Relaxed crystal structures

ZrSi53 (F-43m), relaxed in HSE06:
{"group": "F-43m", "cell": {"a": 16.401}, "sites": [["Zr", "4a", 0, 0, 0], ["Si", "4c", 0.25, 0.25, 0.25], ["Si", "16e", 0.3334, 0.3334, 0.3334], ["Si", "16e", 0.5834, 0.5834, 0.5834], ["Si", "16e", 0.6666, 0.6666, 0.6666], ["Si", "16e", 0.9087, 0.9087, 0.9087], ["Si", "24f", 0.3335, 0, 0], ["Si", "24g", 0.583, 0.25, 0.25], ["Si", "48h", 0.0832, 0.0832, 0.2502], ["Si", "48h", 0.1681, 0.1681, 0.0005]]}

PbSi53 (F-43m), relaxed in HSE06:
{"group": "F-43m", "cell": {"a": 16.395}, "sites": [["Pb", "4a", 0, 0, 0], ["Si", "4c", 0.25, 0.25, 0.25], ["Si", "16e", 0.3334, 0.3334, 0.3334], ["Si", "16e", 0.5834, 0.5834, 0.5834], ["Si", "16e", 0.6667, 0.6667, 0.6667], ["Si", "16e", 0.91, 0.91, 0.91], ["Si", "24f", 0.3335, 0, 0], ["Si", "24g", 0.5832, 0.25, 0.25], ["Si", "48h", 0.0832, 0.0832, 0.2501], ["Si", "48h", 0.168, 0.168, 1]]}

PbSi53 (F-43m), relaxed in r2SCANh:
{"group": "F-43m", "cell": {"a": 16.386}, "sites": [["Pb", "4a", 0, 0, 0], ["Si", "4c", 0.25, 0.25, 0.25], ["Si", "16e", 0.3334, 0.3334, 0.3334], ["Si", "16e", 0.5834, 0.5834, 0.5834], ["Si", "16e", 0.6666, 0.6666, 0.6666], ["Si", "16e", 0.91, 0.91, 0.91], ["Si", "24f", 0.3335, 0, 0], ["Si", "24g", 0.5832, 0.25, 0.25], ["Si", "48h", 0.0832, 0.0832, 0.2501], ["Si", "48h", 0.168, 0.168, 1]]}

Si53Sb (F-43m), relaxed in HSE06:
{"group": "F-43m", "cell": {"a": 16.363}, "sites": [["Si", "4a", 0, 0, 0], ["Si", "16e", 0.34, 0.34, 0.34], ["Si", "16e", 0.5835, 0.5835, 0.5835], ["Si", "16e", 0.6667, 0.6667, 0.6667], ["Si", "16e", 0.9167, 0.9167, 0.9167], ["Si", "24f", 0.3338, 0, 0], ["Si", "24g", 0.5837, 0.25, 0.25], ["Si", "48h", 0.0819, 0.0819, 0.249], ["Si", "48h", 0.1668, 0.1668, 0.9994], ["Sb", "4c", 0.25, 0.25, 0.25]]}

Si53B (F-43m), relaxed in HSE06:
{"group": "F-43m", "cell": {"a": 16.23}, "sites": [["Si", "4a", 0, 0, 0], ["Si", "16e", 0.3243, 0.3243, 0.3243], ["Si", "16e", 0.5831, 0.5831, 0.5831], ["Si", "16e", 0.6666, 0.6666, 0.6666], ["Si", "16e", 0.9166, 0.9166, 0.9166], ["Si", "24f", 0.3328, 0, 0], ["Si", "24g", 0.5829, 0.25, 0.25], ["Si", "48h", 0.0857, 0.0857, 0.2513], ["Si", "48h", 0.1665, 0.1665, 0.0008], ["B", "4c", 0.25, 0.25, 0.25]]}

GeSi53 (F-43m), relaxed in HSE06:
{"group": "F-43m", "cell": {"a": 16.334}, "sites": [["Ge", "4a", 0, 0, 0], ["Si", "4c", 0.25, 0.25, 0.25], ["Si", "16e", 0.3333, 0.3333, 0.3333], ["Si", "16e", 0.5833, 0.5833, 0.5833], ["Si", "16e", 0.6667, 0.6667, 0.6667], ["Si", "16e", 0.9155, 0.9155, 0.9155], ["Si", "24f", 0.3334, 0, 0], ["Si", "24g", 0.5833, 0.25, 0.25], ["Si", "48h", 0.0833, 0.0833, 0.25], ["Si", "48h", 0.1669, 0.1669, 1]]}

SnSi53 (F-43m), relaxed in HSE06:
{"group": "F-43m", "cell": {"a": 16.382}, "sites": [["Sn", "4a", 0, 0, 0], ["Si", "4c", 0.25, 0.25, 0.25], ["Si", "16e", 0.3334, 0.3334, 0.3334], ["Si", "16e", 0.5833, 0.5833, 0.5833], ["Si", "16e", 0.6666, 0.6666, 0.6666], ["Si", "16e", 0.9113, 0.9113, 0.9113], ["Si", "24f", 0.3335, 0, 0], ["Si", "24g", 0.5832, 0.25, 0.25], ["Si", "48h", 0.0832, 0.0832, 0.2501], ["Si", "48h", 0.1678, 0.1678, 1]]}

Si53C (F-43m), relaxed in HSE06:
{"group": "F-43m", "cell": {"a": 16.204}, "sites": [["Si", "4a", 0, 0, 0], ["Si", "16e", 0.3222, 0.3222, 0.3222], ["Si", "16e", 0.5833, 0.5833, 0.5833], ["Si", "16e", 0.6667, 0.6667, 0.6667], ["Si", "16e", 0.9168, 0.9168, 0.9168], ["Si", "24f", 0.3333, 0, 0], ["Si", "24g", 0.5831, 0.25, 0.25], ["Si", "48h", 0.0862, 0.0862, 0.2499], ["Si", "48h", 0.1665, 0.1665, 0.0002], ["C", "4c", 0.25, 0.25, 0.25]]}

HfSi53 (F-43m), relaxed in HSE06:
{"group": "F-43m", "cell": {"a": 16.4}, "sites": [["Hf", "4a", 0, 0, 0], ["Si", "4c", 0.25, 0.25, 0.25], ["Si", "16e", 0.3334, 0.3334, 0.3334], ["Si", "16e", 0.5834, 0.5834, 0.5834], ["Si", "16e", 0.6666, 0.6666, 0.6666], ["Si", "16e", 0.9092, 0.9092, 0.9092], ["Si", "24f", 0.3335, 0, 0], ["Si", "24g", 0.583, 0.25, 0.25], ["Si", "48h", 0.0832, 0.0832, 0.2502], ["Si", "48h", 0.1681, 0.1681, 0.0004]]}

Si53As (F-43m), relaxed in HSE06:
{"group": "F-43m", "cell": {"a": 16.319}, "sites": [["Si", "4a", 0, 0, 0], ["Si", "16e", 0.3358, 0.3358, 0.3358], ["Si", "16e", 0.5835, 0.5835, 0.5835], ["Si", "16e", 0.6667, 0.6667, 0.6667], ["Si", "16e", 0.9167, 0.9167, 0.9167], ["Si", "24f", 0.3338, 0, 0], ["Si", "24g", 0.5836, 0.25, 0.25], ["Si", "48h", 0.0829, 0.0829, 0.249], ["Si", "48h", 0.1667, 0.1667, 0.9996], ["As", "4c", 0.25, 0.25, 0.25]]}

Si63C (P-43m), no spin, relaxed in HSE06:
{"group": "P-43m", "cell": {"a": 10.808}, "sites": [["C", "1a", 0, 0, 0], ["Si", "1b", 0.5, 0.5, 0.5], ["Si", "3c", 0, 0.5, 0.5], ["Si", "3d", 0.5, 0, 0], ["Si", "12i", 0.244, 0.244, -0.0004], ["Si", "12i", 0.2499, 0.2499, 0.4996], ["Si", "4e", 0.1071, 0.1071, 0.1071], ["Si", "4e", 0.6249, 0.6249, 0.6249], ["Si", "12i", 0.3721, 0.3721, 0.1246], ["Si", "12i", 0.1252, 0.1252, 0.6253]]}
